Relaxed surfaces of Y5Ga3 (C2/c)

Miller indices refer to the conventional cell with roughly a = 14.9 Å, b = 8.6 Å, c = 6.6 Å, beta = 90.0°. A slab's termination, or an adsorbate's site, needn't be the most stable one. Unless it was free, the lattice is the bulk crystal's, which may come from another functional.

A (110) slab (12 Ga and 20 Y atoms), relaxed in r2SCAN with the first 12 atoms held:
32
Lattice="6.5905 0 0 -0.2384 8.5794 0 0 0 28.4662" pbc="T T F"
Ga 0.859 4.716 12.068
Ga 4.466 8.158 12.183
Y 2.969 2.31 12.389
Y 6.264 2.023 12.888
Y 1.171 7.549 13.24
Y 4.714 5.417 13.394
Ga 1.721 1.405 15.103
Ga 4.154 2.951 15.13
Y 1.419 4.45 15.072
Y 4.218 8.485 15.161
Y 0.923 7.518 16.84
Y 4.466 5.386 16.993
Y 1.323 8.52 7.663
Y 4.424 4.393 7.781
Ga 1.734 5.597 7.82
Ga 3.938 7.295 7.871
Y 1.189 3.246 9.463
Y 4.593 1.051 9.563
Y 6.151 6.604 9.958
Ga 1.398 0.484 10.525
Y 2.876 6.271 10.525
Ga 4.924 3.878 10.636
Y 6.226 2.305 17.407
Y 2.942 2.032 17.81
Ga 1.202 4.796 18.041
Ga 4.653 8.186 18.088
Ga 1.102 0.462 19.681
Y 2.767 6.672 19.735
Ga 4.43 3.891 19.751
Y 6.077 6.314 20.058
Y 1.383 3.258 20.518
Y 4.784 1.145 20.586

A (11-1) slab (30 Ga and 50 Y atoms), relaxed in r2SCAN:
80
Lattice="8.5827 0 0 -4.1247 9.8459 0 0 0 40.0215" pbc="T T F"
Y 1.279 7.219 8.054
Y 6.149 0.924 8.477
Ga 3.788 8.174 8.929
Y -2.165 6.832 9.035
Y 0.113 3.883 9.201
Ga 5.761 3.746 9.284
Ga -0.306 9.169 9.547
Y 3.285 5.27 10.117
Y 1.006 0.338 10.264
Ga 0.402 6.361 10.706
Ga 7.145 2.083 11.01
Y 4.052 1.948 11.202
Y 2.149 9.064 11.295
Ga 4.737 7.49 11.517
Y 6.349 4.982 11.964
Y -1.049 8.253 12.507
Y 0.952 2.979 12.657
Y 2.057 6.301 13.245
Ga 3.745 3.85 13.429
Y 4.457 9.269 14.015
Y 6.286 2.286 14.057
Ga 1.371 9.157 14.165
Ga -0.531 4.833 14.507
Y 3.105 1.034 14.898
Y 5.241 5.754 15.247
Ga 0.285 1.951 15.619
Ga 2.845 7.48 16.005
Y 2.049 4.523 16.089
Y -0.236 7.372 16.133
Ga 4.585 2.961 16.695
Y 6.249 0.499 16.917
Y -1.205 3.806 17.484
Y -3.326 8.439 17.593
Y 1.941 1.89 18.162
Ga -0.518 9.253 18.503
Y 4.271 4.919 18.932
Y 2.001 7.703 18.968
Ga 1.209 4.738 19.103
Ga 7.901 0.404 19.477
Y -1.215 6.435 19.911
Y 5.09 1.46 20.111
Ga 4.557 7.49 20.544
Ga 2.667 3.157 20.919
Y 1.875 0.192 21.053
Y -0.396 2.976 21.089
Ga 0.269 8.487 21.518
Y 1.935 6.004 21.859
Y 3.077 9.302 22.429
Y 5.081 4.088 22.537
Y -2.374 7.396 23.104
Ga -0.709 4.933 23.327
Y 4.111 0.522 23.888
Y 1.827 3.372 23.932
Ga 1.031 0.415 24.016
Ga 3.59 5.944 24.403
Y 7.217 2.141 24.775
Y 0.77 6.86 25.124
Ga 4.407 3.062 25.514
Ga -1.62 8.583 25.857
Y 6.172 5.608 25.965
Y 3.876 8.471 26.006
Ga 0.13 4.045 26.593
Y 1.818 1.594 26.776
Y 2.924 4.915 27.364
Y 0.8 9.487 27.514
Y 6.11 2.913 28.057
Ga 7.721 0.404 28.505
Y -2.398 8.676 28.727
Y -0.176 5.947 28.82
Ga 5.313 5.812 29.012
Ga 3.473 1.533 29.316
Y 2.87 7.557 29.758
Y 0.59 2.624 29.904
Ga 0.057 8.571 30.474
Ga 6.698 4.148 30.737
Y 3.762 4.011 30.821
Y 6.041 1.062 30.986
Ga 4.545 9.566 31.093
Y -2.273 6.971 31.545
Y 2.596 0.676 31.968

A (111) slab (18 Ga and 30 Y atoms), relaxed in r2SCAN with the first 18 atoms held:
48
Lattice="8.5827 0 0 -4.0917 10.0036 0 0 0 29.9366" pbc="T T F"
Y 3.539 3.524 12.538
Y 1.469 8.557 12.51
Y 2.265 0.292 13.166
Ga 0.715 2.916 13.614
Y 4.573 7.306 13.859
Y 6.639 4.368 13.999
Ga -0.957 7.429 14.041
Ga 5.043 1.558 14.258
Y 1.493 5.72 14.739
Y 7.789 0.774 15.197
Ga 4.239 4.936 15.679
Y 2.643 2.126 15.938
Ga -2.435 9.068 15.896
Y 0.618 9.192 16.078
Ga -0.016 3.578 16.323
Y -1.565 6.202 16.771
Y 5.743 2.97 17.399
Y 3.722 7.941 17.426
Y -0.784 9.374 8.226
Y -1.579 5.766 8.438
Ga -3.376 8.448 8.921
Y 4.405 2.877 9.109
Y 2.532 9.754 9.086
Ga 7.347 2.928 9.19
Ga 0.786 7.251 9.459
Y 1.239 1.366 9.943
Y 3.531 6.389 10.314
Ga 4.113 0.561 10.796
Ga 5.964 4.639 10.973
Y 0.481 4.717 11.169
Y -1.64 7.55 11.177
Ga 4.283 9.138 11.446
Y 6.895 1.744 11.871
Y 2.387 4.75 18.065
Ga 0.907 7.359 18.49
Y 0.218 1.777 18.767
Y -1.752 8.948 18.76
Ga 3.318 1.855 18.963
Ga 5.169 5.933 19.141
Y 5.751 0.105 19.623
Y -0.539 5.128 19.994
Ga 4.404 9.247 20.478
Ga 1.935 3.565 20.746
Y 4.877 3.617 20.827
Y 2.658 6.744 20.85
Ga -0.016 8.049 21.015
Y 2.279 0.728 21.498
Y -2.609 7.124 21.711

A (312) slab (24 Ga and 40 Y atoms), relaxed in r2SCAN with the first 28 atoms held:
64
Lattice="10.9654 0 0 -0.1691 14.8456 0 0 0 25.3238" pbc="T T F"
Y 4.495 9.132 10.736
Ga 9.585 0.647 11.103
Y 9.175 3.625 11.147
Ga 3.171 0.53 11.292
Y 6.535 6.307 11.297
Y 1.025 8.773 11.275
Y 6.368 0.85 11.448
Ga 9.732 6.627 11.454
Y 0.743 13.229 11.471
Y 3.727 3.532 11.599
Ga 3.317 6.51 11.643
Y 8.239 12.871 12.01
Y 8.369 9.269 12.182
Ga 2.784 10.974 12.518
Ga 6.604 3.576 12.806
Y 1.019 5.281 13.142
Y 1.149 1.68 13.314
Ga 6.07 8.041 13.681
Y 5.66 11.019 13.725
Y 8.644 1.321 13.853
Ga 10.621 7.923 13.87
Y 3.02 13.7 13.876
Y 8.363 5.777 14.049
Y 2.852 8.243 14.026
Ga 6.217 14.02 14.032
Y 0.212 10.925 14.177
Ga 10.768 13.903 14.221
Y 4.893 5.418 14.588
Y 8.099 5.414 8.29
Y 4.56 0.843 8.525
Y 8.204 1.688 8.529
Y 4.379 6.295 8.632
Ga 3.434 3.532 8.658
Ga 1.974 8.065 8.652
Y 1.838 11.045 8.819
Y 9.808 13.565 8.817
Ga 6.844 8.028 8.941
Y 9.78 8.362 8.947
Ga 2.025 13.981 8.97
Y 7.079 10.966 9.106
Ga 6.817 13.919 9.105
Ga 6.064 3.571 9.437
Y 1.023 1.82 9.599
Y 1.004 5.435 9.597
Ga 9.987 11.011 10.224
Y 4.382 12.764 10.705
Y 5.005 1.786 14.619
Ga 10.366 3.539 15.1
Y 8.383 9.115 15.727
Y 8.365 12.73 15.725
Ga 3.323 10.979 15.886
Ga 2.57 0.631 16.219
Y 2.309 3.584 16.218
Ga 7.363 0.569 16.354
Y 10.573 6.188 16.376
Ga 2.543 6.522 16.382
Y 10.545 0.985 16.507
Y 7.549 3.505 16.505
Ga 7.414 6.485 16.671
Y 5.009 8.255 16.692
Ga 5.953 11.018 16.665
Y 1.183 12.862 16.795
Y 4.828 13.707 16.799
Y 1.289 9.136 17.033

A (011) slab (24 Ga and 40 Y atoms), relaxed in r2SCAN with the first 30 atoms held:
64
Lattice="10.8081 0 0 -0.2908 14.8723 0 0 0 24.8656" pbc="T T F"
Ga 9.571 7.256 10.369
Y 4.262 5.481 10.564
Ga 8.546 11.646 10.575
Y 6.202 2.276 10.945
Y 0.76 4.771 10.959
Ga 2.548 11.635 11.031
Y 3.055 14.674 11.113
Y 8.42 14.673 11.142
Ga 9.217 2.839 11.224
Y 0.197 9.703 11.296
Y 5.563 12.198 11.31
Ga 3.22 2.828 11.68
Y 7.504 8.993 11.691
Ga 2.194 7.218 11.886
Y 7.806 5.445 11.994
Y 0.71 1.527 12.872
Ga 6.031 14.626 12.979
Ga 5.296 4.144 13.186
Y 0.722 12.851 13.175
Ga 10.107 4.132 13.642
Y 2.662 9.646 13.556
Y 8.028 12.141 13.57
Y 10.613 7.171 13.724
Y 5.171 7.17 13.753
Ga 5.677 10.209 13.835
Y 7.756 2.201 13.907
Y 2.314 4.696 13.92
Y 4.255 1.491 14.302
Ga 10.488 10.198 14.291
Ga 9.462 14.588 14.497
Y 7.607 1.724 7.948
Ga 1.293 4.283 8.184
Y 7.458 12.982 8.186
Y 3.836 12.067 8.281
Ga 2.519 14.748 8.266
Y 3.771 2.658 8.517
Y 9.358 9.64 8.492
Ga 6.346 4.299 8.708
Y 9.208 4.797 8.746
Y 1.517 7.243 8.748
Y 6.58 7.257 8.746
Ga 1.577 10.232 8.765
Ga 5.192 14.762 8.847
Ga 6.479 10.32 9.004
Y 0.41 1.614 9.208
Y 0.33 12.906 9.381
Y 4.005 9.072 10.427
Y 4.22 12.772 14.438
Y 7.896 8.938 15.485
Y 8.106 5.357 15.658
Ga 1.746 11.524 15.862
Ga 3.033 7.082 16.019
Y 10.116 2.175 16.119
Ga 6.649 11.612 16.101
Y 1.645 14.587 16.12
Y 6.708 14.6 16.118
Ga 2.17 2.673 16.157
Y 4.746 4.314 16.348
Y 9.675 12.204 16.373
Ga 5.707 7.096 16.599
Y 4.389 9.776 16.584
Ga 7.223 2.689 16.681
Y 0.768 8.862 16.68
Y 0.909 5.247 16.917

A (100) slab (12 Ga and 20 Y atoms), relaxed in r2SCAN with the first 12 atoms held:
32
Lattice="6.5905 0 0 0 8.5662 0 0 0 28.3976" pbc="T T F"
Ga 1.097 1.767 12.044
Ga 4.392 6.799 12.044
Y 3.145 3.995 12.614
Y 6.44 4.571 12.614
Y 4.952 0.969 13.314
Y 1.657 7.598 13.314
Y 1.409 2.166 15.084
Ga 4.704 3.386 15.084
Ga 1.409 5.18 15.084
Y 4.704 6.4 15.084
Y 4.457 0.969 16.854
Y 1.161 7.598 16.854
Y 5.086 1.783 7.632
Y 1.791 6.783 7.632
Ga 1.499 1.127 7.745
Ga 4.795 7.439 7.745
Y 1.328 3.397 9.471
Y 4.623 5.169 9.471
Y 3.152 0.364 10.155
Y 6.447 8.203 10.155
Ga 5.235 2.49 10.597
Ga 1.94 6.077 10.597
Y 6.315 4.068 17.566
Y 3.02 4.499 17.566
Ga 1.565 1.721 18.051
Ga 4.86 6.845 18.051
Ga 4.43 2.546 19.63
Ga 1.135 6.02 19.63
Y 6.276 0.257 19.863
Y 2.981 8.309 19.863
Y 1.581 3.286 20.519
Y 4.877 5.28 20.519

A (421) slab (30 Ga and 50 Y atoms), relaxed in r2SCAN with the first 22 atoms held:
80
Lattice="10.9654 0 0 4.8629 14.949 0 0 0 26.9878" pbc="T T F"
Y 2.206 2.671 11.624
Y 9.702 3.318 11.588
Ga 4.552 7.191 11.657
Ga 8.351 9.192 12.77
Y 14.166 13.065 12.839
Y 10.697 13.711 12.803
Y 4.483 4.507 13.248
Y 9.932 6.616 13.298
Ga 10.879 1.208 13.39
Ga 4.465 1.43 13.385
Y 11.228 10.21 13.42
Ga 7.679 4.479 13.603
Ga 12.231 4.702 13.598
Y 5.779 10.648 13.568
Y 7.661 1.403 13.74
Y 7.075 14.242 13.69
Y 2.841 7.794 14.148
Y 6.31 7.147 14.185
Ga 8.656 11.667 14.217
Ga 12.455 13.668 15.331
Y 2.442 2.591 15.4
Y 9.938 3.238 15.363
Ga 0.202 0.108 7.841
Y 6.034 4.35 7.912
Y 2.363 4.659 7.941
Y 12.171 10.196 8.003
Y 6.599 12.475 8.237
Y 2.958 1.23 8.397
Ga 7.361 6.983 8.351
Ga 12.202 7.309 8.439
Y 8.664 1.601 8.541
Y 4.271 7.421 8.52
Ga 4.308 10.463 8.583
Ga 9.322 11.042 8.606
Y 9.843 5.38 8.654
Ga 11.401 2.674 9.036
Y 10.5 13.832 9.075
Y 13.934 13.018 9.158
Ga 4.25 4.733 10.207
Y 10.037 8.596 10.218
Y 6.562 9.205 10.223
Ga 11.46 11.516 10.61
Y 5.851 2.176 10.723
Y 5.253 14.912 10.731
Ga 5.213 11.869 10.826
Y 7.15 5.783 10.944
Ga 3.597 0.01 11.009
Ga 8.103 0.19 11.005
Y 12.644 6.187 11.084
Y 13.862 9.629 11.062
Y 8.313 11.922 11.233
Y 8.694 8.937 15.755
Y 14.111 11.229 15.926
Y 15.329 14.671 15.904
Y 4.994 0.127 16.044
Ga 4.041 5.719 15.983
Ga 8.547 5.9 15.978
Ga 11.794 8.99 16.162
Y 6.293 3.734 16.265
Y 11.754 5.947 16.257
Ga 5.547 9.343 16.378
Ga 7.894 1.177 16.781
Y 10.445 11.653 16.765
Y 6.97 12.263 16.769
Y 3.073 7.841 17.829
Y 6.507 7.026 17.913
Ga 11.709 3.236 17.952
Y 2.301 0.53 18.333
Y 3.48 4.309 18.447
Ga 7.685 9.817 18.382
Ga 12.699 10.396 18.405
Y 12.736 13.437 18.468
Ga 4.805 13.55 18.548
Y 9.186 4.68 18.591
Ga 9.646 13.876 18.637
Y 10.408 8.383 18.751
Y 9.781 1.25 19.047
Y 4.837 10.662 18.985
Y 6.11 1.56 19.075
Ga 11.942 5.802 19.147

A (310) slab (18 Ga and 30 Y atoms), relaxed in r2SCAN with the first 19 atoms held:
48
Lattice="6.5905 0 0 -0.2384 14.8447 0 0 0 27.8953" pbc="T T F"
Ga 0.859 11.16 11.666
Y 4.457 5.447 11.94
Y 4.704 1.848 11.977
Ga 1.409 0.792 12.588
Ga 1.721 6.775 12.639
Y 1.161 3.771 12.91
Y 4.714 11.105 13.165
Ga 4.154 8.1 13.436
Ga 4.466 14.084 13.487
Y 1.419 9.428 14.135
Y 1.171 13.027 14.098
Ga 5.017 3.715 14.409
Y 2.969 1.501 15.031
Y 6.202 6.457 15.046
Y 6.264 1.003 15.319
Y 2.906 5.96 15.334
Ga 0.859 3.745 15.956
Y 4.218 12.877 16.229
Y 4.466 9.278 16.267
Y 4.623 9.066 7.814
Y 4.436 13.12 7.818
Ga 0.772 8.318 8.457
Ga 1.706 14.025 8.451
Y 1.106 11.183 8.655
Y 4.877 3.615 8.92
Ga 5.015 6.57 9.239
Ga 4.227 0.719 9.279
Y 1.437 5.677 9.738
Y 1.605 1.924 9.861
Ga 4.791 11.124 9.926
Y 2.866 8.884 10.728
Y 6.151 13.817 10.78
Y 2.847 13.332 11.113
Y 6.185 8.486 11.229
Ga 1.24 8.229 16.855
Ga 1.449 14.182 16.871
Y 0.949 11.202 17.051
Y 4.728 3.682 17.43
Ga 4.254 0.736 17.806
Ga 4.362 6.604 17.928
Y 1.525 1.922 18.277
Y 1.342 5.685 18.292
Ga 4.764 11.161 18.718
Y 6.035 13.858 19.021
Y 6.073 8.493 19.314
Y 2.7 9.078 19.268
Y 2.692 13.246 19.469
Ga 0.557 11.206 19.97

A (11-2) slab (24 Ga and 40 Y atoms), relaxed in r2SCAN with the first 26 atoms held:
64
Lattice="8.5827 0 0 0.1501 16.1459 0 0 0 26.78" pbc="T T F"
Y 0.978 14.582 11.11
Y 1.873 10.909 11.263
Ga 6.985 0.298 11.494
Y 6.377 3.291 11.466
Y 3.932 0.184 11.682
Y 4.252 8.188 12.069
Y 1.807 5.081 12.285
Ga 1.199 8.074 12.258
Y 6.46 13.609 12.488
Y 7.356 9.936 12.641
Ga 4.532 11.168 12.743
Y 0.852 1.648 12.754
Ga 3.598 2.829 13.073
Ga 0.277 12.321 13.707
Ga 7.926 3.982 14.037
Y 3.024 13.502 14.026
Y 5.103 5.214 14.139
Y 5.998 1.541 14.292
Ga 2.677 7.076 14.522
Y 2.069 10.069 14.495
Y 8.207 6.962 14.711
Y 8.527 14.965 15.098
Y 6.082 11.858 15.314
Ga 5.474 14.852 15.286
Y 2.002 4.241 15.517
Y 2.898 0.568 15.67
Ga 7.906 6.475 8.242
Ga 0.557 14.592 8.178
Y 6.132 4.19 8.27
Y 2.353 12.374 8.252
Y 3.122 15.885 8.352
Y 5.304 7.758 8.479
Y 8.538 9.424 8.813
Ga 3.003 9.542 8.84
Y 8.424 1.322 9.108
Y 6.318 14.578 9.123
Ga 5.407 1.358 9.239
Y 2.052 6.799 9.425
Ga 0.207 4.293 9.671
Ga 8.153 12.279 9.656
Y 3.012 3.083 9.912
Y 5.366 11.076 9.886
Ga 4.542 5.576 10.467
Ga 3.816 13.525 10.615
Y 7.355 6.739 11.152
Y 5.104 8.411 15.628
Ga 0.059 1.624 16.165
Ga 7.916 9.574 16.313
Y 7.092 4.074 16.894
Y 0.864 12.067 16.868
Ga 4.306 2.871 17.124
Ga 3.668 10.857 17.109
Y 1.824 8.351 17.355
Ga 7.051 13.792 17.541
Y 6.14 0.572 17.657
Y 4.034 13.828 17.672
Ga 0.872 5.608 17.94
Y 3.92 5.726 17.967
Y 7.154 7.392 18.301
Y 0.903 15.411 18.428
Y 1.522 2.776 18.528
Ga 4.552 8.675 18.538
Y 6.326 10.96 18.51
Ga 3.319 0.557 18.602

A (131) slab (30 Ga and 50 Y atoms), relaxed in r2SCAN with the first 26 atoms held:
80
Lattice="10.675 0 0 -4.5271 15.2707 0 0 0 28.0739" pbc="T T F"
Y -0.354 2.43 11.698
Ga 0.25 12.585 11.842
Ga 7.859 0.606 12.026
Y 6.795 3.537 12.138
Y -2.642 12.067 12.36
Ga 0.558 8.121 12.7
Y 3.259 2.658 12.799
Y 5.841 14.474 13.129
Ga -2.133 9.012 13.227
Y 1.067 5.066 13.568
Y 2.305 13.595 13.79
Ga 5.769 1.255 13.902
Ga 8.85 4.547 14.086
Y 5.043 10.968 14.249
Y -1.221 14.702 14.229
Y 6.399 7.059 14.273
Y 0.135 10.793 14.253
Ga 0.856 1.943 14.416
Ga 3.937 5.235 14.6
Y 2.873 8.166 14.713
Y 8.638 1.425 14.935
Ga -3.364 12.75 15.275
Y -0.663 7.287 15.373
Y 6.447 3.833 15.703
Ga 4.621 13.641 15.802
Y -2.854 9.695 16.142
Y 6.983 8.878 7.882
Y 3.269 5.111 8.334
Ga 1.43 14.231 8.392
Y 4.122 10.797 8.734
Y -0.545 4.443 8.781
Ga -1.59 7.217 8.892
Ga 4.394 7.791 9.087
Y 7.59 1.537 9.247
Y 2.271 1.84 9.185
Y -1.217 13.098 9.18
Y 6.61 5.623 9.271
Ga 1.197 11.422 9.359
Ga 7.066 11.326 9.465
Y 6.065 14.277 9.594
Y 1.353 7.478 9.817
Ga 4.851 3.224 9.9
Y -1.007 9.781 10.495
Y 2.955 13.417 10.6
Ga 1.598 4.54 10.697
Y 4.976 0.321 11.041
Y 6.263 8.92 11.236
Ga 2.008 0.004 11.438
Ga 5.231 11.838 11.352
Y 4.034 6.11 11.715
Y -1.624 6.291 11.691
Y 2.631 10.123 11.768
Y 2.851 2.893 16.377
Ga 1.866 5.815 16.411
Y 0.705 0.155 16.786
Ga 4.851 9.314 16.793
Y 5.73 0.537 16.857
Y -0.574 4.176 16.865
Y 2.495 11.742 16.893
Ga 7.693 6.435 17.096
Ga -0.049 9.912 17.113
Y -1.146 12.812 17.334
Y 4.754 6.163 17.45
Ga 8.275 2.017 17.819
Y 2.165 8.309 17.874
Y 6.169 11.972 18.08
Ga 4.78 3.232 18.442
Y 3.944 14.535 18.788
Y -0.93 7.425 18.934
Ga -1.925 10.301 18.946
Ga 1.104 13.702 18.878
Y 7.342 4.399 19.235
Y 2.219 4.989 19.247
Ga 3.925 10.283 19.23
Y 3.418 0.605 19.319
Y 6.398 8.62 19.323
Ga -3.761 14.574 19.509
Y -0.071 2.07 19.574
Y 0.887 10.9 19.788
Ga 3.724 7.592 20.085
